Relaxed structures: Fm-3m Rb2S(110) on P-43m Cu3TaS4(110)

3 cells of Rb2S(110) on 3 of Cu3TaS4(110), with [1-1-2] along [1-11]; the film is strained by −0.2% and −0.2% in the plane and +0.2% along its normal. The learned potential PET-MAD placed the film on the substrate, for up to three pairs of terminations. DFT then relaxed up to 6 Å on each side of the interface, with the rest of the substrate held and the rest of the film rigid, and the same atoms of each slab alone.

The interface (45 Cu, 42 Rb, 81 S and 15 Ta atoms), relaxed in r2SCAN+rVV10:
183
Lattice="5.4481 7.7047 0 -10.8961 7.7047 0 0 0 50.4" pbc="T T F"
S -1.277 4.212 6.589
S -6.725 11.917 6.589
S -1.277 11.917 6.589
Cu -7.926 6 7.04
Cu -2.478 6 7.04
Cu 2.97 6 7.04
S 1.366 2.035 8.448
Ta -2.707 3.852 8.404
S -4.082 9.74 8.448
S 1.366 9.74 8.448
Ta -8.155 11.557 8.404
Ta -2.707 11.557 8.404
Cu -5.432 3.923 8.503
Cu 0.016 3.923 8.503
Cu -5.432 11.628 8.503
S -4.046 5.798 8.59
S 1.402 5.798 8.59
S -4.046 13.502 8.59
S -1.412 3.804 10.32
S -6.86 11.508 10.32
S -1.412 11.508 10.32
Cu -2.67 5.724 10.441
Cu 2.778 5.724 10.441
S -6.843 7.703 10.44
S -1.394 7.703 10.44
S 4.054 7.703 10.44
Cu -8.243 9.622 10.365
Cu -2.795 9.622 10.365
Cu 2.653 9.622 10.365
Cu -2.67 13.429 10.441
Cu 0 0 12.319
S -4.057 5.819 12.319
S 1.391 5.819 12.319
Ta -8.172 7.705 12.319
Cu -5.448 7.705 12.319
Ta -2.724 7.705 12.319
Cu 0 7.705 12.319
Ta 2.724 7.705 12.319
S -9.505 9.59 12.319
S -4.057 9.59 12.319
S 1.391 9.59 12.319
S -4.057 13.524 12.319
Cu -2.724 1.926 14.245
Cu -8.172 5.778 14.245
Cu -2.724 5.779 14.245
Cu 2.724 5.779 14.245
S -6.839 7.705 14.205
S -1.391 7.705 14.205
S 4.057 7.705 14.205
Cu -8.172 9.631 14.245
Cu -2.724 9.631 14.245
S -1.391 3.852 14.286
S -6.839 11.557 14.286
S -1.391 11.557 14.286
S 1.391 1.967 16.172
Cu -5.448 3.852 16.172
Ta -2.724 3.852 16.172
Cu 0 3.852 16.172
Ta 2.724 3.852 16.172
S -4.057 5.738 16.172
S 1.391 5.738 16.172
S -4.057 9.672 16.172
S 1.391 9.672 16.172
Cu -5.448 11.557 16.172
Ta -2.724 11.557 16.172
S -4.057 13.443 16.172
Cu -2.724 1.926 18.098
S -1.391 3.852 18.057
Cu -8.172 5.778 18.098
Cu -2.724 5.779 18.098
Cu 2.724 5.779 18.098
S -6.839 7.705 18.138
S -1.391 7.705 18.138
S 4.057 7.705 18.138
Cu -8.172 9.631 18.098
Cu -2.724 9.631 18.098
S -6.839 11.557 18.057
S -1.391 11.557 18.057
Cu 0 0 20.024
S -4.057 5.819 20.024
S 1.391 5.819 20.024
Ta -8.172 7.705 20.024
Cu -5.448 7.705 20.024
Ta -2.724 7.705 20.024
Cu 0 7.705 20.024
Ta 2.724 7.705 20.024
S -9.505 9.59 20.024
S -4.057 9.59 20.024
S 1.391 9.59 20.024
S -4.057 13.524 20.024
Cu -2.673 1.962 21.885
Cu 2.719 5.762 21.947
S -6.826 7.724 21.899
S -1.399 7.72 21.916
S 4.058 7.702 21.909
Cu -8.138 9.657 21.909
S -1.399 3.837 22.044
Cu -8.203 5.838 21.985
Cu -2.705 5.752 21.972
Cu -2.764 9.665 21.957
S -6.815 11.594 21.975
S -1.462 11.611 21.965
Cu -5.439 3.95 23.717
S 1.291 9.664 23.707
S -9.454 9.645 23.821
S -4.107 9.777 23.844
Cu 0.005 3.754 23.886
S -3.974 5.734 23.888
S 1.37 5.673 23.866
Ta -8.141 11.52 23.876
Ta -2.743 11.629 23.902
Cu -5.436 11.72 23.856
Ta -2.729 3.792 23.953
S -3.988 13.587 23.974
Cu -7.941 6.025 25.74
Cu 0.634 10.156 25.741
S -1.367 11.703 25.692
S -1.366 3.675 25.771
S -6.829 11.722 25.75
Rb -0.82 7.098 25.854
Cu 2.175 5.262 26.01
Rb -4.879 9.595 27.048
Rb 3.161 8.253 27.101
Rb -4.186 5.398 27.215
Rb -9.467 9.701 27.226
S -7.251 7.233 27.44
S 0.294 9.647 27.779
S 1.267 5.624 27.891
Rb -1.588 11.992 28.949
Rb 3.624 5.215 29.982
Rb -3.865 14.288 30.015
S -0.861 0.818 30.059
Rb -0.324 4.111 30.078
Rb -1.746 8.628 30.07
S -4.464 10.915 30.081
S -3.181 5.804 30.198
Rb -5.669 7.894 30.257
Rb -3.546 2.552 30.375
Rb 0.715 1.298 32.866
S 1.623 4.508 32.866
Rb -4.733 5.15 32.866
Rb -1.101 6.434 32.866
S -7.457 7.076 32.866
Rb 2.531 7.718 32.866
S -0.193 9.644 32.866
Rb -6.549 10.286 32.866
Rb -2.917 11.57 32.866
Rb -0.193 3.866 35.601
Rb 3.439 5.15 35.601
S -2.917 5.792 35.601
Rb -5.641 7.718 35.601
S 4.347 8.36 35.601
Rb -2.009 9.002 35.601
Rb 1.623 10.286 35.601
S -4.733 10.928 35.601
Rb -3.825 14.139 35.601
Rb 0.715 1.298 38.335
S 1.623 4.508 38.335
Rb -4.733 5.15 38.335
Rb -1.101 6.434 38.335
S -7.457 7.076 38.335
Rb 2.531 7.718 38.335
S -0.193 9.644 38.335
Rb -6.549 10.286 38.335
Rb -2.917 11.57 38.335
Rb -0.211 3.858 41.018
Rb 3.455 5.154 41.023
Rb -5.625 7.722 41.023
Rb -2.027 8.995 41.018
Rb 1.639 10.291 41.023
Rb -3.843 14.131 41.018
S -2.922 5.79 41.171
S 4.342 8.358 41.171
S -4.738 10.927 41.171
S 1.615 4.502 43.62
S -7.465 7.07 43.62
S -0.201 9.638 43.62
Rb -4.831 5.111 43.848
Rb 2.433 7.679 43.848
Rb -6.647 10.247 43.848
Rb 0.799 1.329 43.857
Rb -1.017 6.466 43.857
Rb -2.833 11.602 43.857

The strained slab of Fm-3m Rb2S(110) alone (42 Rb and 21 S atoms), relaxed in r2SCAN+rVV10:
63
Lattice="5.4481 7.7047 0 -10.8961 7.7047 0 0 0 30.24" pbc="T T F"
Rb 0.817 1.35 6.876
Rb -4.818 5.13 6.878
Rb -1.006 6.485 6.88
Rb 2.443 7.697 6.866
Rb -6.636 10.269 6.88
Rb -2.817 11.625 6.864
S 1.626 4.523 7.103
S -7.45 7.091 7.103
S -0.19 9.658 7.1
S -2.91 5.808 9.562
S 4.353 8.376 9.556
S -4.724 10.945 9.558
Rb -0.203 3.873 9.703
Rb 3.47 5.174 9.699
Rb -5.611 7.742 9.701
Rb -2.016 9.013 9.703
Rb 1.65 10.309 9.696
Rb -3.834 14.147 9.7
Rb 0.724 1.316 12.386
S 1.632 4.526 12.386
Rb -4.724 5.168 12.386
Rb -1.092 6.453 12.386
S -7.448 7.095 12.386
Rb 2.54 7.737 12.386
S -0.184 9.663 12.386
Rb -6.54 10.305 12.386
Rb -2.908 11.589 12.386
Rb -0.184 3.884 15.12
Rb 3.448 5.168 15.12
S -2.908 5.811 15.12
Rb -5.632 7.737 15.12
S 4.356 8.379 15.12
Rb -2 9.021 15.12
Rb 1.632 10.305 15.12
S -4.724 10.947 15.12
Rb -3.816 14.157 15.12
Rb 0.724 1.316 17.854
S 1.632 4.526 17.854
Rb -4.724 5.168 17.854
Rb -1.092 6.453 17.854
S -7.448 7.095 17.854
Rb 2.54 7.737 17.854
S -0.184 9.663 17.854
Rb -6.54 10.305 17.854
Rb -2.908 11.589 17.854
Rb -0.202 3.877 20.537
Rb 3.464 5.173 20.542
Rb -5.616 7.741 20.542
Rb -2.018 9.013 20.537
Rb 1.648 10.309 20.542
Rb -3.834 14.15 20.537
S -2.913 5.809 20.69
S 4.351 8.377 20.69
S -4.729 10.945 20.69
S 1.624 4.52 23.139
S -7.456 7.089 23.139
S -0.192 9.657 23.139
Rb 0.808 1.348 23.376
Rb -4.822 5.13 23.367
Rb -1.008 6.484 23.376
Rb 2.442 7.698 23.367
Rb -6.638 10.266 23.367
Rb -2.824 11.621 23.376
